Relaxed structures from a DFT study of a Si dangling bond (backed by three O) near the interface of SiO2 on Si(001) (model 3)

They can include metastable forms and reference structures, such as a clean host or a free molecule. Learned potentials proposed many of the starting structures, and made any amorphous part.

A periodic cell (H5O69Si133, charge -1), relaxed in r2SCAN:
207
Lattice="10.8886 0 0 0 10.8886 0 0.5359 0.1607 30.0152" pbc="T T T"
O 8.33 2.703 0.241
O 2.829 8.164 0.193
Si 4.395 4.117 0.638
Si 3.942 9.299 0.637
Si 1.287 1.258 0.7
Si 1.68 7.08 0.682
Si 9.161 9.099 0.725
Si 7.256 1.562 0.758
Si 9.472 3.762 0.794
Si 7.473 7.372 0.76
Si 2.845 5.406 1.902
Si 8.359 5.511 1.945
Si 5.599 8.201 1.947
Si 2.839 0.027 1.969
Si 5.69 2.776 2.047
Si 0.101 8.218 1.987
Si 8.312 10.841 2.083
Si 0.062 2.607 2.165
Si 4.24 1.386 3.321
Si 1.497 4.072 3.335
Si 4.252 6.762 3.286
Si 7.009 4.166 3.386
Si 9.726 6.789 3.378
Si 1.469 9.573 3.36
Si 6.859 9.564 3.407
Si 9.641 1.265 3.511
Si 2.868 8.154 4.643
Si 2.871 2.73 4.698
Si 0.174 5.43 4.739
Si 5.59 5.465 4.73
Si 8.292 8.165 4.692
Si 5.545 0.041 4.759
Si 8.306 2.737 4.753
Si 0.155 10.853 4.821
Si 1.515 1.375 6.099
Si 6.928 1.393 6.107
Si 4.227 4.093 6.075
Si 9.691 4.074 6.101
Si 1.534 6.813 6.068
Si 6.949 6.824 6.092
Si 4.189 9.521 6.066
Si 9.643 9.494 6.112
Si 8.314 5.441 7.434
Si 2.877 5.456 7.446
Si 0.143 8.143 7.436
Si 5.572 8.187 7.439
Si 2.85 10.883 7.444
Si 8.297 10.899 7.449
Si 0.151 2.718 7.468
Si 5.575 2.746 7.455
Si 4.211 1.374 8.786
Si 9.662 1.361 8.829
Si 1.518 4.083 8.808
Si 6.955 4.095 8.813
Si 4.23 6.821 8.823
Si 9.681 6.785 8.798
Si 1.482 9.523 8.802
Si 6.922 9.552 8.81
Si 8.297 8.153 10.116
Si 2.881 2.728 10.168
Si 8.298 2.732 10.19
Si 11.038 5.425 10.157
Si 5.605 5.455 10.173
Si 2.849 8.184 10.173
Si 5.555 10.932 10.155
Si 11.025 10.876 10.175
Si 1.523 1.355 11.515
Si 6.883 1.401 11.546
Si 4.253 4.09 11.536
Si 9.684 4.089 11.544
Si 1.509 6.774 11.518
Si 6.97 6.817 11.53
Si 9.63 9.497 11.491
Si 4.196 9.589 11.521
Si 10.966 8.091 12.826
Si 5.585 8.224 12.811
Si 8.219 10.844 12.805
Si 11.065 2.71 12.858
Si 2.916 5.452 12.889
Si 8.329 5.456 12.916
Si 2.857 10.927 12.945
Si 5.569 2.777 12.986
Si 9.602 1.316 14.064
Si 1.435 9.438 14.125
Si 1.569 4.058 14.226
Si 4.287 6.894 14.204
Si 6.974 4.166 14.343
Si 9.668 6.797 14.326
Si 6.889 9.528 14.252
Si 4.206 1.414 14.382
Si 10.888 10.756 15.38
Si 8.382 2.68 15.528
Si 2.82 8.178 15.517
Si 11.107 5.396 15.584
Si 8.264 8.198 15.637
Si 5.771 5.767 15.654
Si 5.584 10.904 15.677
Si 3.051 2.978 15.759
O 1.07 0.89 16.091
Si 10.113 3.655 16.776
Si 7.269 1.156 16.924
Si 4.223 4.634 16.867
Si 1.794 6.567 16.886
Si 4.007 9.629 16.894
Si 9.406 9.764 16.897
Si 0.82 2.014 17.233
O 2.337 2.61 17.25
Si 6.917 7.143 17.259
O 3.018 5.614 17.425
O 8.35 10.913 17.433
H 3.094 10.566 17.609
O 5.016 4.011 18.145
H 9.714 4.032 18.144
O 6.754 2.003 18.222
O 1.075 7.214 18.195
O 9.993 8.997 18.222
Si 5.387 8.546 18.396
O 11.173 1.223 18.537
Si 6.315 3.412 18.887
O 7.559 4.462 18.896
O 9.56 6.438 18.937
Si 10.617 7.679 18.946
Si 7.984 6.028 19.135
O 5.989 9.841 19.235
O 4.806 7.519 19.548
Si 10.915 1.246 20.132
O 5.858 3.13 20.392
O 11.035 8.123 20.438
O 9.329 1.207 20.514
O 4.657 0.806 20.747
O 0.688 2.611 20.653
O 7.724 6.317 20.723
Si 5.651 10.423 20.72
O 0.686 10.771 20.718
O 3.267 2.985 21.003
Si 4.721 2.353 21.235
Si 4.585 7.677 21.157
O 1.597 4.981 21.386
Si 10.92 9.437 21.381
O 7.033 10.931 21.357
O 3.06 7.265 21.481
O 4.931 9.22 21.538
Si 8.594 0.265 21.627
Si 1.791 3.364 21.558
O 9.333 9.714 21.6
O 5.551 6.712 22.011
Si 7.041 6.117 22.194
Si 2.328 6.088 22.322
O 6.989 4.555 22.641
O 5.214 2.523 22.768
O 0.766 9.18 22.771
O 8.75 0.946 23.072
O 1.521 2.836 23.055
O 3.466 5.25 23.114
O 1.323 6.716 23.401
O 7.79 6.952 23.358
Si 6.205 3.501 23.608
H 1.97 3.23 23.811
Si 0.707 8.106 23.983
O 10.059 7.779 24.329
O 7.212 2.559 24.445
Si 8.079 1.19 24.519
O 5.335 4.365 24.662
Si 3.907 5.12 24.659
Si 8.619 7.228 24.733
O 7.15 10.796 24.91
O 1.504 8.725 25.212
O 2.747 4.173 25.299
O 4.019 6.567 25.334
O 8.734 5.822 25.549
O 9.294 1.404 25.557
O 7.925 8.367 25.661
O 5.397 8.83 25.729
Si 6.84 9.547 25.916
O 0.724 2.703 26.142
Si 4.471 7.681 26.439
Si 2.002 3.573 26.606
Si 10.142 2.22 26.662
Si 1.519 8.441 26.887
O 9.321 3.589 26.986
Si 8.932 5.166 27.021
O 3.209 8.379 27.117
O 3.062 2.621 27.368
O 5.216 4.154 27.425
O 6.904 10.192 27.413
O 1.599 4.819 27.54
O 5.387 6.839 27.515
O 1.12 9.997 27.497
O 5.334 1.447 27.762
O 7.541 5.312 27.819
O 10.084 5.998 27.809
O 10.359 1.201 27.906
Si 4.517 2.815 28.031
Si 5.965 5.447 28.086
Si 6.131 0.229 28.489
Si 0.57 5.551 28.547
Si 11.053 10.744 28.539
O 9.921 9.738 29.173
O 5.109 10.177 29.324
O 1.382 6.633 29.431
H 7.694 7.287 29.35
O 7.202 0.93 29.476
O 4.391 3.11 29.625
O 10.956 4.386 29.577
H 2.344 2.361 29.728
O 5.722 5.368 29.701
O 0.948 0.307 29.896

A periodic cell (H5O69Si133, net moment 1 μB), relaxed in r2SCAN:
207
Lattice="10.8886 0 0 0 10.8886 0 0.5359 0.1607 30.0152" pbc="T T T"
O 2.815 8.193 0.148
O 8.323 2.705 0.241
Si 4.402 4.11 0.628
Si 1.66 7.101 0.601
Si 3.936 9.314 0.622
Si 1.29 1.287 0.712
Si 9.14 9.102 0.746
Si 7.251 1.563 0.768
Si 9.437 3.776 0.827
Si 7.454 7.378 0.767
Si 2.821 5.412 1.845
Si 5.579 8.21 1.942
Si 2.835 0.035 1.965
Si 8.327 5.519 1.965
Si 0.094 8.209 1.965
Si 5.678 2.773 2.051
Si 8.3 10.847 2.097
Si 0.047 2.619 2.172
Si 4.231 1.388 3.326
Si 1.492 4.087 3.32
Si 4.223 6.763 3.261
Si 1.46 9.569 3.344
Si 6.987 4.164 3.396
Si 9.718 6.792 3.375
Si 6.842 9.566 3.41
Si 9.633 1.268 3.517
Si 2.855 8.154 4.635
Si 2.86 2.74 4.691
Si 0.166 5.434 4.736
Si 5.561 5.47 4.721
Si 8.283 8.168 4.69
Si 5.534 0.043 4.765
Si 8.295 2.739 4.759
Si 0.148 10.848 4.815
Si 1.507 1.377 6.091
Si 6.918 1.394 6.111
Si 4.213 4.096 6.076
Si 9.684 4.077 6.099
Si 1.523 6.816 6.066
Si 6.933 6.824 6.082
Si 4.177 9.519 6.063
Si 9.634 9.496 6.111
Si 8.3 5.443 7.429
Si 2.865 5.459 7.448
Si 0.133 8.146 7.438
Si 5.562 8.187 7.437
Si 2.841 10.885 7.442
Si 0.142 2.717 7.466
Si 5.565 2.749 7.457
Si 8.289 10.899 7.452
Si 4.201 1.374 8.786
Si 9.654 1.361 8.831
Si 1.508 4.082 8.808
Si 6.946 4.096 8.814
Si 4.222 6.821 8.824
Si 9.669 6.785 8.796
Si 1.474 9.525 8.803
Si 6.912 9.55 8.809
Si 8.288 8.153 10.121
Si 2.872 2.728 10.172
Si 8.29 2.733 10.194
Si 11.026 5.424 10.159
Si 5.597 5.456 10.177
Si 2.841 8.185 10.176
Si 5.546 10.931 10.157
Si 11.017 10.877 10.181
Si 1.516 1.355 11.522
Si 6.877 1.399 11.548
Si 4.245 4.089 11.54
Si 1.501 6.773 11.519
Si 6.962 6.816 11.536
Si 9.622 9.495 11.495
Si 4.19 9.588 11.527
Si 9.677 4.088 11.55
Si 10.958 8.087 12.832
Si 5.58 8.223 12.82
Si 8.213 10.843 12.812
Si 11.058 2.709 12.868
Si 2.907 5.452 12.895
Si 8.322 5.454 12.925
Si 5.564 2.775 12.99
Si 2.85 10.926 12.952
Si 9.595 1.312 14.074
Si 1.429 9.434 14.13
Si 1.563 4.057 14.235
Si 4.279 6.892 14.21
Si 6.969 4.16 14.35
Si 9.664 6.793 14.337
Si 6.887 9.526 14.261
Si 4.202 1.412 14.386
Si 10.883 10.75 15.39
Si 8.378 2.676 15.54
Si 2.813 8.176 15.525
Si 11.101 5.391 15.6
Si 8.265 8.197 15.649
Si 5.764 5.76 15.657
Si 5.581 10.905 15.682
Si 3.048 2.976 15.765
O 1.069 0.888 16.09
Si 10.111 3.644 16.793
Si 7.265 1.152 16.934
Si 4.217 4.632 16.876
Si 1.79 6.565 16.899
Si 3.999 9.634 16.894
Si 9.406 9.76 16.917
Si 0.823 2.003 17.241
O 2.338 2.604 17.257
Si 6.913 7.133 17.258
O 3.013 5.611 17.436
O 8.347 10.91 17.447
H 3.089 10.565 17.62
O 6.747 1.995 18.234
O 5.01 4.009 18.155
H 9.712 4.019 18.161
O 1.074 7.214 18.211
O 9.99 8.999 18.25
Si 5.376 8.537 18.384
O 11.195 1.194 18.545
Si 6.307 3.405 18.894
O 7.553 4.454 18.912
O 9.558 6.436 18.953
Si 10.616 7.676 18.963
Si 7.981 6.021 19.132
O 5.992 9.814 19.242
O 4.766 7.512 19.526
Si 10.918 1.215 20.134
O 5.844 3.122 20.4
O 9.329 1.153 20.497
O 11.039 8.109 20.463
O 0.667 2.584 20.674
O 7.712 6.322 20.722
Si 5.656 10.39 20.726
O 0.704 10.756 20.749
O 4.673 0.781 20.763
O 3.256 2.941 21.025
Si 4.557 7.657 21.133
Si 4.721 2.329 21.242
O 1.591 4.949 21.39
Si 10.941 9.422 21.406
O 7.042 10.87 21.379
O 3.031 7.254 21.479
O 4.919 9.189 21.54
Si 8.6 0.237 21.632
Si 1.779 3.33 21.568
O 9.362 9.698 21.667
O 5.508 6.666 21.976
Si 7.005 6.1 22.17
Si 2.328 6.058 22.31
O 6.986 4.541 22.632
O 5.217 2.502 22.777
O 0.803 9.154 22.803
O 8.751 0.967 23.057
O 1.508 2.821 23.074
O 3.473 5.234 23.106
O 1.337 6.67 23.423
O 7.702 6.953 23.36
Si 6.208 3.489 23.602
H 1.962 3.231 23.817
Si 0.665 8.036 23.958
O 10.014 7.727 24.242
Si 8.096 1.203 24.507
O 7.216 2.561 24.458
Si 3.92 5.114 24.644
O 5.34 4.356 24.661
Si 8.577 7.205 24.697
O 7.189 10.795 24.916
O 2.748 4.203 25.309
O 4.043 6.571 25.318
O 1.348 8.559 25.312
O 9.322 1.421 25.536
O 8.718 5.803 25.514
O 7.956 8.355 25.665
O 5.44 8.823 25.716
Si 6.886 9.548 25.917
O 0.76 2.687 26.158
Si 4.548 7.652 26.416
Si 2.14 9.42 26.438
Si 10.161 2.23 26.648
Si 2.04 3.561 26.612
O 9.358 3.604 26.987
Si 8.973 5.183 26.989
O 3.256 8.387 27.07
O 3.125 2.608 27.332
O 5.301 4.141 27.416
O 6.934 10.171 27.419
O 5.409 6.822 27.52
O 1.639 4.777 27.59
O 1.085 9.942 27.563
O 5.381 1.435 27.735
O 10.19 6.025 27.683
O 7.611 5.356 27.836
O 10.362 1.194 27.885
Si 4.576 2.808 28.01
Si 6.026 5.436 28.096
Si 6.158 0.22 28.487
Si 0.582 5.525 28.552
Si 11.021 10.767 28.582
O 9.907 9.747 29.185
O 1.377 6.726 29.286
H 7.704 7.303 29.348
O 5.102 10.181 29.296
O 7.218 0.917 29.482
O 4.42 3.103 29.598
O 10.91 4.446 29.608
H 2.345 2.386 29.729
O 5.76 5.355 29.701
O 0.96 0.331 29.891

A periodic cell (H5O69Si133, charge +1), relaxed in r2SCAN:
207
Lattice="10.8886 0 0 0 10.8886 0 0.5359 0.1607 30.0152" pbc="T T T"
O 2.802 8.217 0.113
O 8.337 2.712 0.224
Si 4.403 4.105 0.63
Si 1.658 7.113 0.579
Si 3.936 9.324 0.622
Si 1.31 1.314 0.73
Si 7.259 1.577 0.768
Si 9.428 3.794 0.839
Si 7.443 7.377 0.769
Si 9.132 9.091 0.767
Si 2.812 5.411 1.825
Si 5.571 8.213 1.942
Si 2.841 0.042 1.971
Si 8.313 5.524 1.978
Si 0.093 8.2 1.965
Si 5.681 2.776 2.054
Si 8.297 10.854 2.096
Si 0.039 2.628 2.174
Si 4.236 1.392 3.332
Si 1.489 4.094 3.317
Si 4.212 6.764 3.254
Si 1.459 9.569 3.341
Si 6.979 4.167 3.407
Si 9.714 6.79 3.381
Si 6.838 9.57 3.408
Si 9.63 1.271 3.519
Si 2.851 8.155 4.635
Si 2.858 2.745 4.69
Si 0.164 5.436 4.739
Si 5.55 5.473 4.722
Si 8.28 8.173 4.691
Si 5.535 0.045 4.77
Si 8.292 2.741 4.763
Si 0.146 10.849 4.813
Si 1.505 1.379 6.088
Si 6.916 1.396 6.116
Si 4.207 4.099 6.08
Si 9.682 4.078 6.102
Si 1.52 6.819 6.069
Si 6.927 6.827 6.08
Si 4.174 9.52 6.063
Si 9.631 9.5 6.111
Si 8.295 5.446 7.428
Si 11.018 8.149 7.439
Si 5.559 8.188 7.438
Si 2.838 10.888 7.441
Si 0.14 2.717 7.466
Si 5.561 2.752 7.459
Si 2.861 5.462 7.451
Si 8.287 10.902 7.456
Si 4.198 1.375 8.787
Si 9.653 1.363 8.833
Si 1.505 4.083 8.809
Si 6.943 4.099 8.814
Si 4.22 6.823 8.825
Si 9.665 6.787 8.795
Si 1.471 9.528 8.803
Si 6.909 9.552 8.81
Si 8.284 8.155 10.121
Si 2.869 2.729 10.173
Si 8.288 2.735 10.194
Si 11.022 5.425 10.158
Si 5.594 5.458 10.178
Si 2.839 8.188 10.176
Si 5.544 10.933 10.157
Si 11.015 10.879 10.182
Si 1.514 1.357 11.524
Si 6.875 1.4 11.546
Si 4.243 4.09 11.541
Si 1.498 6.774 11.517
Si 6.96 6.817 11.538
Si 9.62 9.496 11.495
Si 4.188 9.59 11.527
Si 9.674 4.09 11.551
Si 10.956 8.086 12.831
Si 5.578 8.224 12.82
Si 8.21 10.845 12.811
Si 11.055 2.71 12.87
Si 2.903 5.453 12.894
Si 8.32 5.455 12.926
Si 5.562 2.775 12.989
Si 2.848 10.927 12.953
Si 9.592 1.313 14.075
Si 1.426 9.433 14.129
Si 1.561 4.058 14.236
Si 4.276 6.893 14.208
Si 6.968 4.159 14.349
Si 9.663 6.792 14.337
Si 6.886 9.529 14.261
Si 4.202 1.413 14.386
Si 10.882 10.75 15.389
Si 8.375 2.676 15.543
Si 2.809 8.176 15.525
Si 11.1 5.392 15.603
Si 8.268 8.202 15.646
Si 5.76 5.758 15.653
Si 5.581 10.905 15.684
Si 3.049 2.977 15.764
O 1.072 0.887 16.086
Si 10.11 3.643 16.794
Si 7.264 1.151 16.938
Si 4.215 4.633 16.876
Si 1.79 6.565 16.901
Si 3.996 9.634 16.892
Si 9.406 9.764 16.92
Si 0.826 2.003 17.233
Si 6.91 7.136 17.247
O 2.34 2.603 17.258
O 3.014 5.613 17.442
O 8.347 10.91 17.455
H 3.092 10.561 17.63
O 6.745 1.991 18.244
O 5.008 4.011 18.158
H 9.716 4.013 18.167
O 1.079 7.215 18.22
O 9.992 9.005 18.26
Si 5.374 8.535 18.379
O 11.207 1.187 18.543
Si 6.307 3.407 18.89
O 7.554 4.455 18.912
O 9.558 6.437 18.956
Si 10.616 7.675 18.958
Si 7.978 6.024 19.11
O 5.986 9.813 19.247
O 4.769 7.513 19.534
Si 10.915 1.214 20.122
O 5.846 3.132 20.404
O 9.325 1.144 20.485
O 11.036 8.106 20.471
O 0.654 2.582 20.677
O 7.7 6.334 20.703
Si 5.649 10.394 20.723
O 4.67 0.788 20.773
O 0.702 10.761 20.763
O 3.252 2.944 21.031
Si 4.561 7.668 21.133
Si 4.723 2.338 21.239
O 1.588 4.947 21.38
Si 10.928 9.427 21.391
O 7.034 10.87 21.385
O 3.031 7.265 21.491
O 4.91 9.199 21.549
Si 8.591 0.24 21.62
Si 1.771 3.324 21.558
O 9.356 9.7 21.681
O 5.507 6.682 21.996
Si 7.007 6.11 22.147
Si 2.334 6.049 22.287
O 6.995 4.558 22.634
O 5.212 2.523 22.782
O 0.779 9.15 22.814
O 8.746 0.978 23.045
O 1.498 2.832 23.074
O 3.472 5.238 23.104
O 7.735 6.964 23.331
O 1.332 6.648 23.419
Si 6.214 3.505 23.594
H 1.969 3.244 23.804
Si 0.634 7.998 23.909
O 10.026 7.719 24.34
Si 8.094 1.218 24.49
O 7.215 2.575 24.46
Si 3.925 5.112 24.633
O 5.353 4.383 24.661
Si 8.553 7.193 24.696
O 7.19 10.807 24.916
O 2.752 4.224 25.317
O 4.023 6.586 25.318
O 1.385 8.542 25.288
O 9.331 1.426 25.517
O 8.681 5.79 25.509
O 7.918 8.345 25.654
O 5.415 8.86 25.741
Si 6.89 9.57 25.919
O 0.784 2.674 26.155
Si 4.618 7.618 26.397
Si 10.174 2.233 26.62
Si 2.059 3.556 26.615
Si 1.896 8.926 26.702
O 9.386 3.605 26.977
Si 8.987 5.179 26.978
O 3.294 8.359 27.112
O 3.153 2.6 27.311
O 5.337 4.129 27.407
O 6.955 10.169 27.424
O 5.458 6.802 27.499
O 1.656 4.762 27.607
O 10.231 6.036 27.618
O 1.104 9.947 27.562
O 5.394 1.422 27.718
O 10.374 1.174 27.849
O 7.65 5.345 27.861
Si 4.601 2.8 28.003
Si 6.064 5.41 28.108
Si 6.172 0.22 28.494
Si 0.591 5.537 28.544
Si 10.994 10.798 28.627
O 1.395 6.795 29.193
O 9.931 9.728 29.182
H 7.707 7.314 29.344
O 5.107 10.177 29.282
O 7.232 0.926 29.474
O 4.439 3.099 29.584
O 10.897 4.513 29.626
H 2.354 2.412 29.739
O 5.766 5.353 29.699
O 1.001 0.35 29.866

A periodic cell (H5O69Si133, net moment 1 μB), relaxed in r2SCAN:
207
Lattice="10.8886 0 0 0 10.8886 0 0.5359 0.1607 30.0152" pbc="T T T"
O 8.325 2.697 0.241
O 2.812 8.179 0.163
Si 4.404 4.106 0.63
Si 1.668 7.083 0.64
Si 3.937 9.304 0.626
Si 1.298 1.28 0.712
Si 9.156 9.092 0.734
Si 7.252 1.557 0.766
Si 9.446 3.76 0.826
Si 7.463 7.373 0.759
Si 2.832 5.398 1.866
Si 5.587 8.2 1.939
Si 2.84 0.029 1.968
Si 8.338 5.513 1.957
Si 0.097 8.205 1.979
Si 5.683 2.769 2.051
Si 8.308 10.837 2.086
Si 0.052 2.606 2.176
Si 4.236 1.383 3.326
Si 1.493 4.076 3.327
Si 4.235 6.758 3.268
Si 1.466 9.566 3.35
Si 6.995 4.161 3.393
Si 9.719 6.784 3.378
Si 6.85 9.559 3.404
Si 9.635 1.257 3.517
Si 2.862 8.15 4.637
Si 2.864 2.731 4.695
Si 0.169 5.428 4.738
Si 5.571 5.463 4.724
Si 8.285 8.162 4.691
Si 5.542 0.037 4.761
Si 8.3 2.733 4.756
Si 0.151 10.843 4.818
Si 1.509 1.371 6.094
Si 6.922 1.389 6.109
Si 4.218 4.091 6.076
Si 9.687 4.071 6.099
Si 1.527 6.811 6.066
Si 6.937 6.82 6.085
Si 4.183 9.516 6.062
Si 9.637 9.49 6.111
Si 8.305 5.438 7.43
Si 2.87 5.454 7.447
Si 0.137 8.141 7.437
Si 5.565 8.183 7.438
Si 2.845 10.881 7.442
Si 0.146 2.713 7.467
Si 5.569 2.744 7.456
Si 8.292 10.896 7.451
Si 4.204 1.371 8.786
Si 9.657 1.358 8.83
Si 1.512 4.08 8.807
Si 6.949 4.092 8.813
Si 4.225 6.818 8.823
Si 9.673 6.782 8.796
Si 1.477 9.521 8.801
Si 6.915 9.548 8.809
Si 8.291 8.151 10.119
Si 2.875 2.725 10.17
Si 8.293 2.73 10.192
Si 11.03 5.422 10.158
Si 5.599 5.453 10.176
Si 2.844 8.183 10.175
Si 5.55 10.929 10.156
Si 11.02 10.874 10.179
Si 1.518 1.353 11.519
Si 6.879 1.398 11.546
Si 4.248 4.087 11.539
Si 9.679 4.087 11.547
Si 1.503 6.771 11.517
Si 6.965 6.814 11.534
Si 9.625 9.494 11.493
Si 4.192 9.586 11.524
Si 10.962 8.087 12.829
Si 5.581 8.222 12.816
Si 8.215 10.842 12.809
Si 11.06 2.708 12.864
Si 2.91 5.451 12.892
Si 8.324 5.453 12.922
Si 2.853 10.925 12.95
Si 5.566 2.773 12.989
Si 9.596 1.313 14.07
Si 1.431 9.434 14.128
Si 1.565 4.057 14.23
Si 4.282 6.892 14.206
Si 6.97 4.161 14.347
Si 9.665 6.794 14.331
Si 6.886 9.527 14.257
Si 4.204 1.41 14.385
Si 10.886 10.753 15.384
Si 8.377 2.677 15.536
Si 2.817 8.176 15.522
Si 11.104 5.394 15.592
Si 8.266 8.199 15.641
Si 5.767 5.764 15.655
Si 5.581 10.902 15.684
Si 3.049 2.977 15.761
O 1.071 0.889 16.087
Si 10.112 3.651 16.782
Si 7.265 1.153 16.932
Si 4.22 4.633 16.87
Si 1.793 6.564 16.892
Si 4 9.629 16.899
Si 9.406 9.763 16.906
Si 0.822 2.011 17.231
O 2.338 2.607 17.253
Si 6.915 7.141 17.255
O 3.017 5.612 17.432
O 8.349 10.91 17.442
H 3.089 10.562 17.619
O 5.013 4.007 18.148
O 6.75 1.995 18.234
H 9.718 4.023 18.153
O 1.077 7.213 18.203
O 9.992 8.998 18.234
Si 5.386 8.544 18.394
O 11.179 1.212 18.535
Si 6.313 3.41 18.887
O 7.559 4.458 18.895
O 9.56 6.436 18.942
Si 10.616 7.676 18.949
Si 7.983 6.024 19.122
O 5.988 9.837 19.238
O 4.807 7.517 19.55
Si 10.913 1.243 20.125
O 5.855 3.139 20.397
O 11.035 8.119 20.447
O 9.326 1.197 20.505
O 0.677 2.609 20.654
O 7.712 6.32 20.711
Si 5.65 10.422 20.718
O 0.688 10.774 20.728
O 4.66 0.808 20.751
O 3.262 2.979 21.012
Si 4.721 2.355 21.235
Si 4.586 7.682 21.155
O 1.595 4.979 21.381
Si 10.918 9.439 21.375
O 7.031 10.922 21.366
O 3.058 7.272 21.486
O 4.925 9.223 21.542
Si 8.591 0.264 21.622
Si 1.782 3.359 21.553
O 9.336 9.715 21.619
O 5.547 6.719 22.023
Si 7.039 6.12 22.177
Si 2.333 6.082 22.307
O 6.993 4.562 22.644
O 5.212 2.53 22.771
O 0.764 9.178 22.776
O 8.751 0.957 23.065
O 1.506 2.844 23.056
O 3.47 5.251 23.109
O 7.806 6.957 23.337
O 1.331 6.703 23.406
Si 6.208 3.506 23.603
H 1.966 3.243 23.803
Si 0.693 8.083 23.952
O 10.069 7.773 24.37
Si 8.084 1.202 24.509
O 7.21 2.565 24.451
Si 3.915 5.12 24.646
O 5.341 4.373 24.663
Si 8.61 7.219 24.718
O 7.168 10.8 24.917
O 1.496 8.693 25.209
O 2.747 4.198 25.304
O 4.017 6.575 25.33
O 9.307 1.419 25.544
O 8.731 5.813 25.532
O 7.922 8.354 25.656
O 5.404 8.841 25.738
Si 6.861 9.553 25.918
O 0.751 2.692 26.153
Si 4.526 7.657 26.427
Si 10.156 2.226 26.648
Si 2.031 3.564 26.607
Si 1.651 8.61 26.831
O 9.355 3.6 26.991
Si 8.966 5.177 27.004
O 3.245 8.364 27.12
O 3.109 2.614 27.34
O 5.283 4.139 27.417
O 6.93 10.175 27.42
O 5.414 6.821 27.509
O 1.13 10.01 27.509
O 1.63 4.793 27.572
O 5.366 1.432 27.74
O 10.168 6.015 27.73
O 7.598 5.34 27.838
O 10.362 1.192 27.888
Si 4.563 2.806 28.014
Si 6.014 5.433 28.093
Si 6.147 0.217 28.489
Si 0.58 5.512 28.565
Si 11.042 10.767 28.567
O 9.947 9.721 29.169
O 1.38 6.695 29.331
H 7.707 7.296 29.342
O 5.101 10.17 29.301
O 7.21 0.915 29.482
O 4.417 3.1 29.603
O 10.931 4.407 29.607
H 2.35 2.389 29.739
O 5.747 5.357 29.699
O 0.974 0.326 29.881
